Relaxed surfaces of ThPtSi (I41md)

Miller indices refer to the conventional cell with roughly a = 4.2 Å, c = 14.6 Å. A slab's termination, or an adsorbate's site, needn't be the most stable one. Unless it was free, the lattice is the bulk crystal's, which may come from another functional.

A (112) slab (10 Pt, 10 Si and 10 Th atoms), relaxed in r2SCAN with the first 6 atoms held:
30
Lattice="5.8997 0 0 0 7.9314 0 0 0 27.4859" pbc="T T F"
Si 0 3.531 13.286
Si 4.425 7.496 13.286
Th 1.475 0.669 13.729
Th 2.95 4.635 13.729
Pt 4.425 1.844 14.199
Pt 0 5.809 14.199
Si 4.259 1.789 7.981
Si 0.166 5.755 7.981
Th 1.462 2.904 8.387
Th 2.963 6.87 8.387
Pt 5.896 0.146 8.642
Pt 4.428 4.111 8.642
Si 1.421 0.665 10.56
Si 3.004 4.631 10.56
Th 4.421 1.786 11.063
Th 0.004 5.752 11.063
Pt 1.474 2.96 11.436
Pt 2.95 6.925 11.436
Si 2.913 2.447 15.99
Si 1.512 6.413 15.99
Th 5.899 3.608 16.441
Th 4.426 7.573 16.441
Pt 1.399 0.761 16.989
Pt 3.026 4.727 16.989
Th 3.004 2.496 19.036
Th 1.421 6.462 19.036
Si 0.227 1.413 19.101
Si 4.198 5.378 19.101
Pt 0.067 3.797 19.32
Pt 4.358 7.763 19.32

A (110) slab (20 Pt, 20 Si and 20 Th atoms), relaxed in r2SCAN:
60
Lattice="5.8997 0 0 0 14.7249 0 0 0 30.3692" pbc="T T F"
Si 1.421 2.425 7.892
Th 4.407 3.561 8.063
Pt 1.543 4.819 8.181
Si 5.67 6.229 8.949
Pt 3.019 1.214 9.226
Th 0.086 0.064 9.423
Th 2.856 7.258 9.451
Si 3.241 13.558 9.484
Pt 5.795 8.52 9.625
Si 1.496 9.997 10.648
Pt 4.473 4.929 10.704
Pt 1.536 12.377 10.705
Th 4.476 11.109 10.773
Si 4.354 2.448 10.896
Th 1.468 3.692 10.861
Pt 2.895 8.652 12.111
Pt 0.059 1.25 12.245
Si 0.029 13.536 12.218
Th 2.964 0.045 12.324
Si 2.995 6.157 12.272
Th 5.897 7.394 12.27
Th 4.414 3.684 13.735
Pt 1.469 4.934 13.705
Si 4.388 9.852 13.664
Th 1.477 11.067 13.707
Pt 4.459 12.303 13.682
Si 1.457 2.476 13.788
Pt 5.881 8.618 15.124
Th 5.897 0.015 15.209
Pt 2.969 1.256 15.245
Si 0.004 6.146 15.212
Th 2.952 7.377 15.16
Si 2.946 13.509 15.158
Si 1.493 9.838 16.581
Th 4.436 11.047 16.634
Si 4.461 2.489 16.705
Th 1.473 3.704 16.662
Pt 4.391 4.941 16.687
Pt 1.481 12.297 16.664
Th 5.885 7.407 18.045
Th 2.952 0.032 18.099
Pt 2.891 8.613 18.124
Si 5.855 13.519 18.097
Si 2.921 6.173 18.152
Pt 0.054 1.289 18.258
Si 4.496 9.811 19.473
Th 1.481 11.055 19.508
Th 4.373 3.747 19.596
Si 1.454 2.635 19.721
Pt 1.414 5.015 19.664
Pt 4.376 12.292 19.666
Pt 3.054 1.157 20.744
Si 5.609 6.195 20.885
Th 2.864 7.427 20.946
Th 0.094 14.62 20.918
Pt 5.83 8.577 21.143
Si 3.18 13.592 21.42
Pt 1.407 12.182 22.188
Th 4.442 10.923 22.306
Si 1.528 9.788 22.477

A (101) slab (8 Pt, 8 Si and 8 Th atoms), relaxed in r2SCAN with the first 10 atoms held:
24
Lattice="4.1717 0 0 -2.0859 7.6522 0 0 0 30.6715" pbc="T T F"
Si 0 4.797 12.503
Pt 0 7.158 13.172
Si 0 0.686 13.506
Pt 0 3.048 14.175
Th 2.086 5.373 14.834
Th 2.086 1.262 15.837
Si 0 3.659 16.517
Pt 0 6.021 17.186
Si 2.086 7.201 17.52
Pt 0 1.911 18.189
Th 2.085 3.795 8.17
Si -0.001 6.059 8.447
Pt 2.085 0.739 9.111
Si 0 1.811 9.563
Pt -0.001 4.212 10.147
Th 2.085 6.574 10.801
Th 2.086 2.379 11.827
Th 2.086 4.283 18.852
Th 2.086 0.093 19.871
Si 0.001 2.556 20.441
Pt 0 4.845 21.301
Si 2.086 6.052 21.605
Pt 0 0.787 22.07
Th 2.086 2.96 22.507

A (105) slab (10 Pt, 10 Si and 10 Th atoms), relaxed in r2SCAN with the first 8 atoms held:
30
Lattice="4.1717 0 0 -2.0859 12.7662 0 0 0 26.2455" pbc="T T F"
Si 2.086 2.272 11.218
Pt 2.086 10.922 12.622
Th 0 8.489 12.791
Si 2.086 6.099 13.022
Pt 2.086 3.687 13.223
Th 0 1.254 13.393
Si 0 11.63 13.624
Pt 2.086 7.514 15.028
Si 0 0.322 8.009
Th 2.086 2.591 8.115
Pt 0 4.81 8.198
Si 2.086 5.92 8.534
Pt 2.085 10.744 8.616
Th 0 8.211 8.759
Pt 0 1.595 10.17
Th 0 11.914 10.366
Si 2.086 9.475 10.67
Pt 2.086 7.053 10.764
Th 0 4.684 11.013
Th 0 4.99 15.177
Si 2.086 2.627 15.436
Pt 2.086 0.21 15.636
Th 2.086 10.63 15.854
Si 0 8.034 16.067
Pt 2.086 4.064 17.449
Th 0 1.686 17.531
Pt 0 9.731 17.784
Si -0.001 12.172 17.974
Th 2.086 7.145 18.082
Si 0 4.972 18.269
